Relaxed structures: P63/mmc Cr2AlC(0001) on Ibam Ti6Ge5(110)

14 cells of Cr2AlC(0001) on 2 of Ti6Ge5(110), with [10-10] along [1-1-1]; the film is strained by +2.4% and −2.3% in the plane and −0.2% along its normal. The learned potential PET-MAD placed the film on the substrate, for up to three pairs of terminations. DFT then relaxed up to 6 Å on each side of the interface, with the rest of the substrate held and the rest of the film rigid, and the same atoms of each slab alone.

The interface (28 Al, 28 C, 56 Cr, 40 Ge and 48 Ti atoms), relaxed in r2SCAN+rVV10:
200
Lattice="-2.6009 9.3046 0 -10.4038 0 0 0 0 40.32" pbc="T T F"
Ge -7.782 6.113 7.129
Ge -2.58 6.113 7.129
Ge -7.806 3.595 7.523
Ge -2.604 3.595 7.523
Ge -10.405 0.842 8.336
Ge -5.204 0.842 8.336
Ge -10.409 5.819 8.494
Ge -5.207 5.819 8.494
Ti -10.407 3.33 8.666
Ti -5.205 3.33 8.666
Ti -11.74 7.958 8.856
Ti -9.063 7.952 8.854
Ti -6.538 7.958 8.856
Ti -3.861 7.952 8.854
Ti -7.803 1.675 9.26
Ti -2.601 1.675 9.26
Ti -7.807 5.157 9.595
Ti -2.605 5.157 9.595
Ti -10.404 0.837 10.916
Ti -5.203 0.837 10.916
Ge -9.121 3.381 11.011
Ge -6.485 3.381 11.011
Ge -3.92 3.381 11.011
Ge -1.284 3.381 11.011
Ge -10.404 8.806 10.955
Ge -5.202 8.806 10.955
Ge -7.803 7.194 11.108
Ge -2.601 7.194 11.108
Ti -10.405 5.904 11.209
Ti -5.203 5.904 11.209
Ti -7.803 1.556 12.413
Ti -2.601 1.556 12.413
Ti -7.803 5.147 12.843
Ti -2.601 5.147 12.843
Ti -11.704 8.07 13.226
Ti -9.103 8.07 13.226
Ti -6.502 8.07 13.226
Ti -3.901 8.07 13.226
Ti -10.404 3.457 13.313
Ti -5.202 3.457 13.313
Ge -10.404 0.978 13.417
Ge -5.202 0.978 13.417
Ge -10.404 5.905 13.963
Ge -5.202 5.905 13.963
Ge -7.803 3.043 14.388
Ge -2.601 3.043 14.388
Ge -7.803 0.325 14.807
Ge -2.601 0.325 14.807
Ge -7.803 6.766 15.232
Ge -2.601 6.766 15.232
Ge -10.399 2.387 15.688
Ge -5.2 2.389 15.699
Ti -7.803 9.204 15.905
Ti -2.6 9.204 15.902
Ti -9.104 4.615 16.003
Ti -6.494 4.62 16
Ti -3.9 4.614 16.037
Ti -1.294 4.611 16.007
Ti -10.412 7.512 16.316
Ti -5.204 7.54 16.31
Ti -7.806 1.797 16.79
Ti -2.583 1.773 16.767
Ti -7.807 6.74 17.998
Ti -2.601 6.674 17.999
Ge -5.224 5.643 18.148
Ti -10.381 2.512 18.183
Ti -5.183 2.588 18.201
Ge -7.774 3.866 18.239
Ge -10.417 5.547 18.156
Ge -11.669 9.191 18.188
Ge -9.149 9.206 18.183
Ge -3.912 9.21 18.195
Ge -6.472 9.269 18.205
Ge -2.558 3.776 18.253
Ti -7.705 1.65 19.967
Ti -10.496 7.514 20.049
Ti -2.47 1.613 20.085
Ti -5.27 7.706 20.082
Ti -3.954 4.633 20.262
Ti -5.239 0.217 20.405
Ti -11.631 4.492 20.392
Ti -9.065 4.756 20.358
Ti -6.524 4.919 20.371
Ti -2.567 9.162 20.443
Ge -10.056 2.362 20.64
Ge -2.706 6.672 20.609
Ge -7.934 7.095 20.587
Ge -5.273 2.63 20.707
Cr -1.349 0.203 22.486
Cr -8.986 0.887 22.502
Cr -3.447 2.202 22.473
Cr -8.215 3.482 22.524
Cr -4.63 6.758 22.46
Cr -9.435 8.144 22.491
Cr -6.71 8.751 22.475
Cr -6.184 1.484 22.615
Cr -11.059 2.903 22.637
Cr -5.411 4.153 22.634
Cr -2.646 4.894 22.577
Cr -10.268 5.536 22.552
Cr -7.445 6.088 22.638
Cr -12.248 7.541 22.61
C -2.975 0.623 23.522
C -10.587 1.302 23.605
C -7.799 1.945 23.628
C -2.251 3.297 23.605
C -9.812 3.961 23.609
C -9.066 6.602 23.628
C -6.246 7.233 23.58
C -3.504 7.949 23.567
C -11.07 8.635 23.571
C -8.304 9.237 23.611
C -4.996 2.596 23.684
C -7.032 4.564 23.669
C -4.231 5.28 23.665
C -11.847 5.972 23.656
Cr -1.811 1.721 24.647
Cr -5.091 8.377 24.626
Cr -7.336 0.387 24.674
Cr -4.52 1.03 24.666
Cr -9.397 2.395 24.689
Cr -6.606 3.031 24.725
Cr -3.8 3.715 24.709
Cr -11.434 4.402 24.698
Cr -8.641 5.044 24.699
Cr -5.828 5.72 24.702
Cr -3.059 6.42 24.704
Cr -10.658 7.079 24.688
Cr -7.862 7.702 24.68
Cr -12.732 9.057 24.657
Al -1.307 0.167 26.751
Al -8.917 0.833 26.756
Al -6.121 1.482 26.776
Al -3.342 2.153 26.768
Al -10.977 2.819 26.76
Al -8.187 3.487 26.773
Al -5.389 4.154 26.782
Al -2.609 4.829 26.772
Al -10.223 5.49 26.768
Al -7.432 6.146 26.772
Al -4.648 6.831 26.763
Al -12.254 7.494 26.767
Al -9.463 8.145 26.765
Al -6.67 8.801 26.762
Cr -7.332 0.398 28.843
Cr -4.546 1.063 28.843
Cr -1.759 1.728 28.843
Cr -9.376 2.392 28.843
Cr -6.589 3.057 28.843
Cr -3.803 3.721 28.843
Cr -11.42 4.386 28.843
Cr -8.633 5.051 28.843
Cr -5.846 5.715 28.843
Cr -3.059 6.38 28.843
Cr -10.677 7.045 28.843
Cr -7.89 7.709 28.843
Cr -5.103 8.374 28.843
Cr -12.72 9.038 28.843
C -2.947 0.624 29.924
C -10.564 1.289 29.924
C -7.777 1.953 29.924
C -4.991 2.618 29.924
C -2.204 3.283 29.924
C -9.821 3.947 29.924
C -7.034 4.612 29.924
C -4.247 5.276 29.924
C -11.864 5.941 29.924
C -9.078 6.606 29.924
C -6.291 7.27 29.924
C -3.504 7.935 29.924
C -11.121 8.6 29.924
C -8.335 9.264 29.924
Cr -1.345 0.184 30.981
Cr -8.963 0.849 30.981
Cr -6.176 1.514 30.981
Cr -3.389 2.178 30.981
Cr -11.006 2.843 30.981
Cr -8.219 3.507 30.981
Cr -5.433 4.172 30.981
Cr -2.646 4.837 30.981
Cr -10.263 5.501 30.981
Cr -7.476 6.166 30.981
Cr -4.689 6.83 30.981
Cr -12.306 7.495 30.981
Cr -9.52 8.16 30.981
Cr -6.733 8.824 30.981
Al -7.355 0.408 33.151
Al -4.569 1.072 33.151
Al -1.782 1.737 33.151
Al -9.399 2.402 33.151
Al -6.612 3.066 33.151
Al -3.825 3.731 33.151
Al -11.442 4.395 33.151
Al -8.656 5.06 33.151
Al -5.869 5.725 33.151
Al -3.082 6.389 33.151
Al -10.699 7.054 33.151
Al -7.912 7.718 33.151
Al -5.126 8.383 33.151
Al -12.743 9.048 33.151

The strained slab of P63/mmc Cr2AlC(0001) alone (28 Al, 28 C and 56 Cr atoms), relaxed in r2SCAN+rVV10:
112
Lattice="-2.6009 9.3046 0 -10.4038 0 0 0 0 24" pbc="T T F"
Cr -1.306 0.185 6.756
Cr -8.923 0.85 6.756
Cr -6.136 1.514 6.756
Cr -3.349 2.179 6.756
Cr -10.966 2.843 6.756
Cr -8.18 3.508 6.756
Cr -5.393 4.173 6.756
Cr -2.606 4.837 6.756
Cr -10.223 5.502 6.756
Cr -7.437 6.166 6.756
Cr -4.65 6.831 6.756
Cr -12.267 7.495 6.756
Cr -9.48 8.16 6.756
Cr -6.694 8.825 6.756
C -2.909 0.624 7.758
C -10.526 1.288 7.758
C -7.739 1.953 7.758
C -4.953 2.618 7.758
C -2.166 3.282 7.758
C -9.783 3.947 7.758
C -6.996 4.611 7.758
C -4.209 5.276 7.758
C -11.826 5.941 7.757
C -9.04 6.605 7.758
C -6.253 7.27 7.758
C -3.466 7.934 7.758
C -11.083 8.599 7.758
C -8.297 9.264 7.758
Cr -7.307 0.401 8.845
Cr -4.52 1.066 8.845
Cr -1.733 1.73 8.845
Cr -9.35 2.395 8.845
Cr -6.564 3.059 8.845
Cr -3.777 3.724 8.845
Cr -11.394 4.389 8.845
Cr -8.607 5.053 8.845
Cr -5.82 5.718 8.845
Cr -3.034 6.383 8.845
Cr -10.651 7.047 8.845
Cr -7.864 7.712 8.845
Cr -5.077 8.376 8.845
Cr -12.694 9.041 8.845
Al -1.27 0.17 10.926
Al -8.887 0.834 10.926
Al -6.101 1.499 10.926
Al -3.314 2.163 10.926
Al -10.931 2.828 10.926
Al -8.144 3.493 10.926
Al -5.357 4.157 10.926
Al -2.571 4.822 10.926
Al -10.188 5.487 10.926
Al -7.401 6.151 10.926
Al -4.614 6.816 10.926
Al -12.231 7.48 10.926
Al -9.445 8.145 10.926
Al -6.658 8.81 10.926
Cr -7.299 0.4 12.999
Cr -4.513 1.064 12.999
Cr -1.726 1.729 12.999
Cr -9.343 2.394 12.999
Cr -6.556 3.058 12.999
Cr -3.769 3.723 12.999
Cr -11.387 4.387 12.999
Cr -8.6 5.052 12.999
Cr -5.813 5.716 12.999
Cr -3.026 6.381 12.999
Cr -10.643 7.046 12.999
Cr -7.857 7.71 12.999
Cr -5.07 8.375 12.999
Cr -12.687 9.04 12.999
C -2.914 0.625 14.08
C -10.531 1.29 14.08
C -7.744 1.955 14.08
C -4.957 2.619 14.08
C -2.171 3.284 14.08
C -9.788 3.949 14.08
C -7.001 4.613 14.08
C -4.214 5.278 14.08
C -11.831 5.942 14.08
C -9.045 6.607 14.08
C -6.258 7.272 14.08
C -3.471 7.936 14.08
C -11.088 8.601 14.08
C -8.302 9.265 14.08
Cr -1.312 0.186 15.138
Cr -8.929 0.85 15.138
Cr -6.143 1.515 15.138
Cr -3.356 2.179 15.138
Cr -10.973 2.844 15.138
Cr -8.186 3.509 15.138
Cr -5.399 4.173 15.138
Cr -2.613 4.838 15.138
Cr -10.23 5.503 15.138
Cr -7.443 6.167 15.138
Cr -4.656 6.832 15.138
Cr -12.273 7.496 15.138
Cr -9.487 8.161 15.138
Cr -6.7 8.825 15.138
Al -7.322 0.409 17.308
Al -4.535 1.074 17.308
Al -1.749 1.738 17.308
Al -9.366 2.403 17.308
Al -6.579 3.068 17.308
Al -3.792 3.732 17.308
Al -11.409 4.397 17.308
Al -8.623 5.061 17.308
Al -5.836 5.726 17.308
Al -3.049 6.391 17.308
Al -10.666 7.055 17.308
Al -7.879 7.72 17.308
Al -5.093 8.384 17.308
Al -12.71 9.049 17.308

The interface (28 Al, 28 C, 56 Cr, 40 Ge and 48 Ti atoms), relaxed in r2SCAN+rVV10:
200
Lattice="-2.6009 9.3046 0 -10.4038 0 0 0 0 40.32" pbc="T T F"
Ge -7.802 3.385 7.249
Ge -2.6 3.385 7.249
Ge -10.404 0.834 7.945
Ge -5.202 0.834 7.945
Ge -10.406 5.858 8.141
Ge -5.204 5.858 8.141
Ti -10.405 3.355 8.21
Ti -5.203 3.355 8.21
Ti -11.725 7.99 8.565
Ti -9.085 7.989 8.564
Ti -6.523 7.99 8.565
Ti -3.883 7.989 8.564
Ti -7.803 1.535 8.964
Ti -2.601 1.535 8.964
Ti -7.805 5.205 8.989
Ti -2.603 5.205 8.989
Ti -10.405 0.85 10.544
Ti -5.203 0.85 10.544
Ge -9.111 3.415 10.59
Ge -6.494 3.414 10.589
Ge -3.909 3.415 10.59
Ge -1.292 3.414 10.589
Ge -10.406 8.794 10.644
Ge -5.204 8.794 10.644
Ge -7.803 7.127 10.739
Ge -2.601 7.127 10.739
Ti -10.405 5.899 10.855
Ti -5.203 5.899 10.855
Ti -7.803 1.589 12.024
Ti -2.601 1.589 12.024
Ti -7.804 5.115 12.462
Ti -2.602 5.115 12.462
Ti -11.704 8.07 12.847
Ti -9.103 8.07 12.847
Ti -6.502 8.07 12.847
Ti -3.901 8.07 12.847
Ti -10.404 3.457 12.933
Ti -5.202 3.457 12.933
Ge -10.404 0.978 13.038
Ge -5.202 0.978 13.038
Ge -10.404 5.905 13.583
Ge -5.202 5.905 13.583
Ge -7.803 3.043 14.008
Ge -2.601 3.043 14.008
Ge -7.803 0.325 14.428
Ge -2.601 0.325 14.428
Ge -7.803 6.766 14.852
Ge -2.601 6.766 14.852
Ge -10.404 2.389 15.398
Ge -5.202 2.389 15.398
Ti -7.803 9.215 15.503
Ti -2.601 9.215 15.503
Ti -9.103 4.602 15.589
Ti -6.502 4.602 15.589
Ti -3.901 4.602 15.589
Ti -1.3 4.602 15.589
Ti -10.402 7.504 15.998
Ti -5.204 7.503 15.972
Ti -2.579 1.827 16.419
Ti -7.807 1.828 16.456
Ge -5.203 5.408 17.722
Ti -2.602 6.729 17.687
Ti -7.817 6.796 17.692
Ge -7.792 4.023 17.838
Ge -2.595 3.968 17.828
Ge -10.412 5.423 17.769
Ge -11.693 9.196 17.825
Ge -3.895 9.221 17.78
Ge -9.116 9.256 17.833
Ge -6.509 9.273 17.778
Ti -10.386 2.453 17.916
Ti -5.19 2.536 17.907
Ti -5.218 7.385 19.227
Ti -2.553 1.916 19.391
Ti -7.742 2.101 19.53
Ti -10.477 7.268 19.536
Ti -3.921 4.657 20.009
Ti -5.173 0.146 20.138
Ti -11.658 4.512 20.1
Ti -9.091 4.695 20.102
Ti -6.513 4.865 20.07
Ti -2.627 9.169 20.134
Ge -7.95 6.989 20.329
Ge -10.215 2.35 20.433
Ge -2.665 6.715 20.37
Ge -5.176 2.607 20.455
Ge -7.798 0.043 20.8
Ge -5.224 9.192 20.818
Cr -3.354 2.296 22.338
Cr -4.537 7.015 22.294
Cr -6.154 1.586 22.441
Cr -8.133 3.622 22.37
Cr -5.359 4.273 22.397
Cr -2.565 5.043 22.374
Cr -10.179 5.691 22.387
Cr -12.134 7.73 22.403
Cr -8.98 1.102 22.503
Cr -10.956 3.058 22.515
Cr -7.365 6.244 22.497
Cr -9.322 8.213 22.497
Cr -1.203 0.428 22.557
Cr -6.707 8.92 22.578
C -2.179 3.456 23.435
C -4.166 5.44 23.407
C -2.903 0.789 23.541
C -7.716 2.112 23.521
C -4.922 2.732 23.467
C -9.734 4.133 23.468
C -6.948 4.709 23.491
C -11.772 6.127 23.457
C -8.96 6.69 23.548
C -6.165 7.37 23.482
C -3.402 8.107 23.457
C -11.021 8.773 23.538
C -5.679 0.091 23.577
C -10.508 1.521 23.634
Cr -3.738 3.887 24.508
Cr -5.719 5.841 24.525
Cr -2.981 6.552 24.508
Cr -7.276 0.553 24.597
Cr -4.483 1.227 24.583
Cr -1.754 1.934 24.589
Cr -9.3 2.603 24.614
Cr -6.504 3.187 24.566
Cr -11.377 4.586 24.55
Cr -8.549 5.158 24.578
Cr -10.6 7.198 24.572
Cr -7.803 7.819 24.634
Cr -5.006 8.504 24.566
Cr -12.634 9.197 24.591
Al -5.301 4.303 26.645
Al -2.543 4.979 26.632
Al -10.139 5.632 26.649
Al -4.561 6.961 26.639
Al -1.236 0.323 26.655
Al -8.846 0.988 26.666
Al -6.057 1.647 26.668
Al -3.289 2.338 26.659
Al -10.902 3 26.658
Al -8.083 3.639 26.671
Al -7.332 6.279 26.657
Al -12.193 7.619 26.65
Al -9.406 8.29 26.663
Al -6.595 8.961 26.659
Cr -7.256 0.551 28.731
Cr -4.469 1.216 28.731
Cr -1.682 1.881 28.731
Cr -9.299 2.545 28.731
Cr -6.513 3.21 28.731
Cr -3.726 3.874 28.731
Cr -11.343 4.539 28.731
Cr -8.556 5.204 28.731
Cr -5.769 5.868 28.731
Cr -2.983 6.533 28.731
Cr -10.6 7.198 28.731
Cr -7.813 7.862 28.731
Cr -5.026 8.527 28.731
Cr -12.643 9.191 28.731
C -5.657 0.113 29.812
C -2.87 0.777 29.812
C -10.487 1.442 29.812
C -7.701 2.107 29.812
C -4.914 2.771 29.812
C -2.127 3.436 29.812
C -9.744 4.1 29.812
C -6.957 4.765 29.812
C -4.171 5.43 29.812
C -11.788 6.094 29.812
C -9.001 6.759 29.812
C -6.214 7.423 29.812
C -3.428 8.088 29.812
C -11.045 8.753 29.812
Cr -1.269 0.337 30.869
Cr -8.886 1.002 30.869
Cr -6.099 1.667 30.869
Cr -3.312 2.331 30.869
Cr -10.929 2.996 30.869
Cr -8.143 3.66 30.869
Cr -5.356 4.325 30.869
Cr -2.569 4.99 30.869
Cr -10.186 5.654 30.869
Cr -7.4 6.319 30.869
Cr -4.613 6.984 30.869
Cr -12.23 7.648 30.869
Cr -9.443 8.313 30.869
Cr -6.656 8.977 30.869
Al -7.279 0.561 33.039
Al -4.492 1.226 33.039
Al -1.705 1.89 33.039
Al -9.322 2.555 33.039
Al -6.535 3.219 33.039
Al -3.749 3.884 33.039
Al -11.366 4.548 33.039
Al -8.579 5.213 33.039
Al -5.792 5.878 33.039
Al -3.006 6.542 33.039
Al -10.623 7.207 33.039
Al -7.836 7.872 33.039
Al -5.049 8.536 33.039
Al -12.666 9.201 33.039

The interface (28 Al, 28 C, 56 Cr, 40 Ge and 48 Ti atoms), relaxed in r2SCAN+rVV10:
200
Lattice="-2.6009 9.3046 0 -10.4038 0 0 0 0 40.32" pbc="T T F"
Ge -10.408 4.234 7.385
Ge -5.206 4.234 7.385
Ge -10.406 9.175 7.518
Ge -5.205 9.175 7.518
Ti -10.406 6.702 7.902
Ti -5.204 6.702 7.902
Ti -9.121 2.038 8.077
Ti -6.488 2.035 8.077
Ti -3.919 2.038 8.077
Ti -1.286 2.035 8.077
Ti -7.804 8.552 8.532
Ti -2.602 8.552 8.532
Ti -7.806 4.933 8.56
Ti -2.604 4.933 8.56
Ti -10.403 4.193 10.053
Ti -5.202 4.193 10.053
Ge -11.717 6.789 10.136
Ge -9.092 6.791 10.137
Ge -6.515 6.789 10.136
Ge -3.89 6.791 10.137
Ge -7.806 2.838 10.169
Ge -2.604 2.838 10.169
Ge -10.405 1.181 10.259
Ge -5.203 1.181 10.259
Ti -10.406 9.277 10.362
Ti -5.204 9.277 10.362
Ti -7.804 4.933 11.558
Ti -2.602 4.933 11.558
Ti -7.802 8.495 12.005
Ti -2.6 8.495 12.005
Ti -9.109 2.115 12.384
Ti -6.498 2.115 12.383
Ti -3.907 2.115 12.384
Ti -1.296 2.115 12.383
Ti -10.404 6.824 12.46
Ti -5.202 6.824 12.46
Ge -10.404 4.345 12.564
Ge -5.202 4.345 12.564
Ge -10.404 9.273 13.11
Ge -5.202 9.273 13.11
Ge -7.803 6.41 13.535
Ge -2.601 6.41 13.535
Ge -7.803 3.692 13.954
Ge -2.601 3.692 13.954
Ge -10.404 0.829 14.379
Ge -5.202 0.829 14.379
Ge -10.404 5.757 14.925
Ge -5.202 5.757 14.925
Ti -10.404 3.278 15.029
Ti -5.202 3.278 15.029
Ti -11.704 7.969 15.116
Ti -9.103 7.969 15.116
Ti -6.502 7.969 15.116
Ti -3.901 7.969 15.116
Ti -7.803 1.588 15.499
Ti -2.601 1.588 15.499
Ti -7.796 5.227 15.939
Ti -2.614 5.211 15.945
Ti -5.207 0.867 16.999
Ti -10.389 0.81 17.232
Ge -9.169 3.441 17.296
Ge -6.475 3.388 17.344
Ge -3.935 3.371 17.323
Ge -1.271 3.38 17.282
Ge -10.393 8.717 17.313
Ge -5.182 8.696 17.29
Ge -7.809 7.313 17.42
Ge -2.549 7.291 17.422
Ti -10.419 5.911 17.513
Ti -5.183 5.886 17.499
Ti -7.93 1.621 18.507
Ti -2.553 1.577 18.552
Ti -2.575 5.117 19.004
Ti -7.803 5.219 18.993
Ge -4.878 0.727 19.516
Ti -3.8 7.86 19.631
Ti -10.492 3.304 19.686
Ti -11.667 8.011 19.735
Ti -9.154 8.007 19.739
Ti -5.353 3.178 19.836
Ti -6.607 7.647 19.846
Ge -10.389 0.872 20.024
Ge -4.944 5.65 20.153
Ge -10.425 5.755 20.176
Ge -8.032 3.32 20.532
Ge -2.676 0.321 20.633
Ge -2.682 3.04 20.584
Ge -6.974 1.095 20.652
Cr -3.369 6.112 22.227
Cr -4.886 0.776 22.284
Cr -9.677 2.1 22.292
Cr -1.296 4.116 22.284
Cr -8.972 4.739 22.276
Cr -6.152 5.366 22.273
Cr -10.934 6.814 22.311
Cr -8.177 7.393 22.266
Cr -2.634 8.794 22.262
Cr -4.133 3.419 22.419
Cr -5.389 8.085 22.358
Cr -7.641 0.038 22.51
Cr -2.087 1.499 22.504
Cr -6.861 2.716 22.504
C -7.753 5.849 23.301
C -4.963 6.494 23.322
C -2.192 7.203 23.287
C -7.019 8.501 23.343
C -9.264 0.547 23.403
C -0.842 2.589 23.399
C -8.523 3.199 23.433
C -2.926 4.571 23.351
C -10.544 5.222 23.36
C -9.747 7.807 23.437
C -4.207 9.183 23.436
C -6.45 1.169 23.525
C -3.707 1.875 23.455
C -5.708 3.879 23.453
Cr -4.521 5.006 24.45
Cr -1.752 5.666 24.405
Cr -6.569 6.939 24.416
Cr -3.772 7.613 24.424
Cr -3.256 0.297 24.479
Cr -0.432 0.997 24.471
Cr -8.097 1.645 24.524
Cr -5.261 2.303 24.535
Cr -2.481 3.031 24.492
Cr -10.101 3.677 24.452
Cr -7.337 4.338 24.456
Cr -9.342 6.269 24.457
Cr -11.452 8.268 24.473
Cr -8.576 8.906 24.495
Al -2.034 1.419 26.548
Al -1.28 4.095 26.544
Al -6.106 5.408 26.541
Al -3.31 6.075 26.539
Al -10.942 6.726 26.539
Al -8.133 7.372 26.547
Al -5.368 8.046 26.535
Al -2.59 8.727 26.539
Al -7.603 0.071 26.558
Al -4.806 0.737 26.566
Al -9.664 2.091 26.56
Al -6.87 2.756 26.562
Al -4.061 3.428 26.559
Al -8.894 4.735 26.56
Cr -3.225 0.317 28.625
Cr -0.439 0.982 28.625
Cr -8.056 1.647 28.625
Cr -5.269 2.311 28.625
Cr -2.482 2.976 28.625
Cr -10.099 3.64 28.625
Cr -7.313 4.305 28.625
Cr -4.526 4.97 28.625
Cr -1.739 5.634 28.625
Cr -9.356 6.299 28.625
Cr -6.569 6.964 28.625
Cr -3.783 7.628 28.625
Cr -11.4 8.293 28.625
Cr -8.613 8.957 28.625
C -9.244 0.543 29.706
C -6.457 1.208 29.706
C -3.67 1.873 29.706
C -0.884 2.537 29.706
C -8.501 3.202 29.706
C -5.714 3.866 29.706
C -2.927 4.531 29.706
C -10.544 5.196 29.706
C -7.758 5.86 29.706
C -4.971 6.525 29.706
C -2.184 7.189 29.706
C -9.801 7.854 29.706
C -7.014 8.519 29.706
C -4.228 9.183 29.706
Cr -7.642 0.103 30.764
Cr -4.856 0.768 30.764
Cr -2.069 1.433 30.764
Cr -9.686 2.097 30.764
Cr -6.899 2.762 30.764
Cr -4.112 3.426 30.764
Cr -1.326 4.091 30.764
Cr -8.943 4.756 30.764
Cr -6.156 5.42 30.764
Cr -3.369 6.085 30.764
Cr -10.986 6.75 30.764
Cr -8.2 7.414 30.764
Cr -5.413 8.079 30.764
Cr -2.626 8.743 30.764
Al -3.248 0.327 32.934
Al -0.461 0.991 32.934
Al -8.079 1.656 32.934
Al -5.292 2.321 32.934
Al -2.505 2.985 32.934
Al -10.122 3.65 32.934
Al -7.335 4.314 32.934
Al -4.549 4.979 32.934
Al -1.762 5.644 32.934
Al -9.379 6.308 32.934
Al -6.592 6.973 32.934
Al -3.806 7.638 32.934
Al -11.423 8.302 32.934
Al -8.636 8.967 32.934
